Relaxed surfaces of Fe4As5O13 (P-1)

Miller indices refer to the conventional cell with roughly a = 8.9 Å, b = 9.1 Å, c = 9.1 Å, alpha = 94.3°, beta = 116.0°, gamma = 112.4°. A slab's termination, or an adsorbate's site, needn't be the most stable one. Unless it was free, the lattice is the bulk crystal's, which may come from another functional.

A (1-10) slab with H added as an adsorbate (10 As, 8 Fe, 1 H and 26 O atoms, net moment 9 μB), relaxed in r2SCAN+U with the first 13 atoms held:
45
Lattice="9.1865 0 0 -4.5789 8.9604 0 0 0 20.7081" pbc="T T F"
O 3.868 6.333 5.864
As 4.934 7.649 6.397
O -0.661 3.434 6.518
As 2.755 5.193 6.7
As -1.845 4.742 6.841
O 5.883 1.279 7.079
As 4.088 1.385 7.194
As 0.407 2.406 7.475
Fe 1.674 8.29 7.468
O 3.813 8.477 7.476
O -0.64 8.61 7.457
O 1.772 6.354 7.636
O -3.334 6.782 7.681
O -0.895 5.807 7.868
O 3.74 4.668 8.091
O 6.409 4.012 8.221
O 1.298 3.6 8.419
Fe -1.656 7.485 8.668
O -0.768 1.943 8.792
Fe 6.379 2.169 8.807
O 4.244 1.999 8.9
Fe 0.668 5.537 9.073
Fe 5.224 5.455 9.089
Fe 4.086 8.753 9.388
O -2.958 8.893 9.367
O 6.625 0.071 9.464
Fe 2.941 3.434 9.559
O -0.07 7.379 9.939
O 4.02 6.891 9.983
O -2.433 6.134 10.179
O 4.578 4.177 10.546
O 2.057 5.117 10.54
O 6.69 2.596 10.729
O 1.912 2.307 10.785
Fe -0.407 2.57 10.776
As 0.879 8.605 10.787
As 1.775 0.571 11.049
O -0.025 0.654 11.155
O -0.362 4.562 11.157
H 0.588 4.847 11.284
As 3.136 6.232 11.421
As -1.641 5.869 11.702
O 1.947 7.541 11.728
As 5.496 3.309 11.81
O 6.461 4.682 12.446

A (1-10) slab with H added as an adsorbate (10 As, 8 Fe, 1 H and 26 O atoms, net moment 9 μB), relaxed in r2SCAN+U with the first 13 atoms held:
45
Lattice="9.1865 0 0 -4.5789 8.9604 0 0 0 20.7081" pbc="T T F"
O 3.868 6.333 5.864
As 4.934 7.649 6.397
O -0.661 3.434 6.518
As 2.755 5.193 6.7
As -1.845 4.742 6.841
O 5.883 1.279 7.079
As 4.088 1.385 7.194
As 0.407 2.406 7.475
Fe 1.674 8.29 7.468
O 3.813 8.477 7.476
O -0.64 8.61 7.457
O 1.772 6.354 7.636
O -3.334 6.782 7.681
O -0.901 5.845 7.809
O 3.744 4.687 8.107
O 6.431 4.017 8.248
O 1.323 3.594 8.428
Fe -1.666 7.487 8.668
O -0.758 1.945 8.788
Fe 6.395 2.168 8.816
O 4.259 1.981 8.908
Fe 0.628 5.501 9.073
Fe 5.267 5.457 9.101
O -2.954 8.948 9.345
Fe 4.111 8.818 9.374
O 6.643 0.077 9.453
Fe 3.016 3.395 9.522
O -0.021 7.394 9.901
O 4.025 6.936 9.994
O -2.438 6.222 10.156
O 4.62 4.192 10.542
O 2.185 5.146 10.629
O 6.685 2.53 10.732
O 1.964 2.351 10.791
Fe -0.39 2.676 10.761
O -0.331 4.634 10.819
As 0.893 8.621 10.768
As 1.785 0.611 11.039
O -0.01 0.722 11.143
H 1.428 4.876 11.198
As 3.281 6.401 11.498
As -1.47 5.797 11.581
O 1.994 7.585 11.75
As 5.546 3.325 11.816
O 6.582 4.649 12.386

A (1-10) slab with H added as an adsorbate (10 As, 8 Fe, 1 H and 26 O atoms, net moment 7 μB), relaxed in r2SCAN+U with the first 13 atoms held:
45
Lattice="9.1865 0 0 -4.5789 8.9604 0 0 0 20.7081" pbc="T T F"
O 3.868 6.333 5.864
As 4.934 7.649 6.397
O -0.661 3.434 6.518
As 2.755 5.193 6.7
As -1.845 4.742 6.841
O 5.883 1.279 7.079
As 4.088 1.385 7.194
As 0.407 2.406 7.475
Fe 1.674 8.29 7.468
O 3.813 8.477 7.476
O -0.64 8.61 7.457
O 1.772 6.354 7.636
O -3.334 6.782 7.681
O -0.853 5.796 7.868
O 3.812 4.713 8.006
O 6.44 4.031 8.24
O 1.193 3.615 8.498
Fe -1.673 7.477 8.649
O -0.788 1.901 8.758
Fe 6.337 2.184 8.813
O 4.299 1.971 8.89
Fe 0.679 5.461 9.111
Fe 5.225 5.484 9.113
O 1.672 0.024 9.415
O 6.614 0.057 9.446
Fe 4.039 8.806 9.369
Fe 3.062 3.454 9.509
O 0.041 7.28 9.81
O 4.065 6.981 10.007
O -2.46 6.308 10.172
O 2.16 5.184 10.384
O 4.711 4.266 10.586
O -0.461 4.598 10.589
Fe -0.509 2.678 10.716
As 0.873 8.556 10.742
O 6.628 2.462 10.76
As 1.681 0.377 11.138
O -0.042 0.771 11.138
O 2.175 2.189 11.069
As 3.136 6.24 11.382
As -1.425 5.782 11.515
O 1.959 7.569 11.717
As 5.564 3.373 11.84
H 2.609 2.425 11.899
O 6.708 4.616 12.397

A (1-10) slab with H added as an adsorbate (10 As, 8 Fe, 1 H and 26 O atoms, net moment 9 μB), relaxed in r2SCAN+U with the first 13 atoms held:
45
Lattice="9.1865 0 0 -4.5789 8.9604 0 0 0 20.7081" pbc="T T F"
O 3.868 6.333 5.864
As 4.934 7.649 6.397
O -0.661 3.434 6.518
As 2.755 5.193 6.7
As -1.845 4.742 6.841
O 5.883 1.279 7.079
As 4.088 1.385 7.194
As 0.407 2.406 7.475
Fe 1.674 8.29 7.468
O 3.813 8.477 7.476
O -0.64 8.61 7.457
O 1.772 6.354 7.636
O -3.334 6.782 7.681
O -0.849 5.837 7.843
O 3.74 4.695 8.095
O 6.446 4.102 8.232
O 1.273 3.714 8.419
Fe -1.692 7.53 8.654
O -0.648 1.915 8.81
Fe 6.399 2.154 8.848
O 4.117 1.935 8.908
Fe 0.613 5.505 9.009
Fe 5.289 5.441 9.097
O 1.647 0.017 9.34
Fe 4.137 8.843 9.377
Fe 3.038 3.388 9.505
O 2.114 8.959 9.464
O 0.072 7.294 9.829
O 4.059 6.944 9.998
O -2.43 6.297 10.151
O 4.632 4.18 10.531
O 2.156 5.201 10.533
O -0.346 4.654 10.675
As 0.943 8.572 10.736
O 1.922 2.406 10.774
O 6.739 2.536 10.831
Fe -0.385 2.671 10.768
As 1.82 0.655 11.03
H 1.456 4.868 11.134
O 0.032 0.708 11.172
As -1.435 5.832 11.535
As 3.306 6.391 11.475
As 5.589 3.351 11.841
O 2.023 7.573 11.776
O 6.609 4.729 12.362

A (1-10) slab with H added as an adsorbate (10 As, 8 Fe, 1 H and 26 O atoms, net moment 7 μB), relaxed in r2SCAN+U with the first 13 atoms held:
45
Lattice="9.1865 0 0 -4.5789 8.9604 0 0 0 20.7081" pbc="T T F"
O 3.868 6.333 5.864
As 4.934 7.649 6.397
O -0.661 3.434 6.518
As 2.755 5.193 6.7
As -1.845 4.742 6.841
O 5.883 1.279 7.079
As 4.088 1.385 7.194
As 0.407 2.406 7.475
Fe 1.674 8.29 7.468
O 3.813 8.477 7.476
O -0.64 8.61 7.457
O 1.772 6.354 7.636
O -3.334 6.782 7.681
O -0.877 5.826 7.857
O 3.754 4.701 8.067
O 6.438 4.029 8.228
O 1.183 3.701 8.419
Fe -1.714 7.538 8.667
O -0.762 1.918 8.765
Fe 6.348 2.166 8.816
O 4.32 1.934 8.895
Fe 0.618 5.49 9.007
Fe 5.239 5.448 9.098
O 1.616 0.016 9.353
O 6.641 0.068 9.439
Fe 4.114 8.832 9.373
Fe 2.988 3.367 9.573
O 0.059 7.302 9.814
O 4.013 6.948 9.973
O -2.451 6.289 10.148
O 4.674 4.268 10.575
O 2.114 5.252 10.561
O 6.681 2.527 10.727
Fe -0.405 2.661 10.743
O -0.369 4.643 10.653
As 0.893 8.595 10.725
O 1.815 2.36 10.848
As 1.732 0.631 11.079
O -0.071 0.676 11.155
H 1.438 4.897 11.172
As -1.435 5.82 11.522
As 3.27 6.423 11.472
As 5.576 3.375 11.814
O 2.009 7.641 11.75
O 6.689 4.659 12.373

A (1-10) slab with H added as an adsorbate (10 As, 8 Fe, 1 H and 26 O atoms, net moment 7 μB), relaxed in r2SCAN+U with the first 13 atoms held:
45
Lattice="9.1865 0 0 -4.5789 8.9604 0 0 0 20.7081" pbc="T T F"
O 3.868 6.333 5.864
As 4.934 7.649 6.397
O -0.661 3.434 6.518
As 2.755 5.193 6.7
As -1.845 4.742 6.841
O 5.883 1.279 7.079
As 4.088 1.385 7.194
As 0.407 2.406 7.475
Fe 1.674 8.29 7.468
O 3.813 8.477 7.476
O -0.64 8.61 7.457
O 1.772 6.354 7.636
O -3.334 6.782 7.681
O -0.853 5.797 7.867
O 3.82 4.715 8.003
O 6.444 4.029 8.241
O 1.201 3.625 8.477
Fe -1.675 7.473 8.644
O -0.778 1.904 8.766
Fe 6.342 2.182 8.816
O 4.299 1.971 8.893
Fe 0.679 5.457 9.11
Fe 5.225 5.478 9.119
O 1.663 0.03 9.413
O 6.613 0.059 9.446
Fe 4.035 8.801 9.369
Fe 3.07 3.467 9.501
O 0.044 7.279 9.807
O 4.061 6.973 10.001
O -2.458 6.316 10.174
O 2.159 5.179 10.389
O 4.716 4.261 10.594
O -0.463 4.595 10.584
Fe -0.484 2.67 10.728
As 0.871 8.554 10.741
O 6.642 2.465 10.759
O 2.064 2.245 11.038
As 1.674 0.393 11.13
O -0.058 0.736 11.151
As 3.137 6.241 11.382
As -1.42 5.781 11.513
O 1.959 7.568 11.714
As 5.575 3.366 11.843
H 2.442 2.524 11.882
O 6.713 4.618 12.398

A (1-10) slab (10 As, 8 Fe and 26 O atoms, net moment 8 μB), relaxed in r2SCAN+U with the first 13 atoms held:
44
Lattice="9.1865 0 0 -4.5789 8.9604 0 0 0 20.7081" pbc="T T F"
O 3.868 6.333 5.864
As 4.934 7.649 6.397
O -0.661 3.434 6.518
As 2.755 5.193 6.7
As -1.845 4.742 6.841
O 5.883 1.279 7.079
As 4.088 1.385 7.194
As 0.407 2.406 7.475
Fe 1.674 8.29 7.468
O 3.813 8.477 7.476
O -0.64 8.61 7.457
O 1.772 6.354 7.636
O -3.334 6.782 7.681
O -0.86 5.799 7.863
O 3.775 4.668 8.054
O 6.427 4.025 8.228
O 1.268 3.668 8.406
Fe -1.688 7.502 8.654
O -0.757 1.942 8.769
Fe 6.38 2.174 8.815
O 4.252 2.002 8.893
Fe 0.656 5.484 9.105
Fe 5.248 5.483 9.103
O 1.637 0.004 9.315
O 6.647 0.063 9.439
Fe 4.116 8.791 9.392
Fe 2.998 3.465 9.555
O 0.043 7.299 9.803
O 4.069 6.941 9.981
O -2.464 6.297 10.153
O 2.169 5.168 10.346
O 4.642 4.186 10.528
O -0.46 4.611 10.573
O 6.681 2.488 10.732
Fe -0.365 2.676 10.741
As 0.905 8.561 10.735
O 1.95 2.357 10.752
As 1.8 0.621 11.014
O 0.005 0.726 11.129
As 3.156 6.224 11.368
As -1.444 5.774 11.507
O 1.974 7.533 11.692
As 5.563 3.32 11.81
O 6.629 4.636 12.345
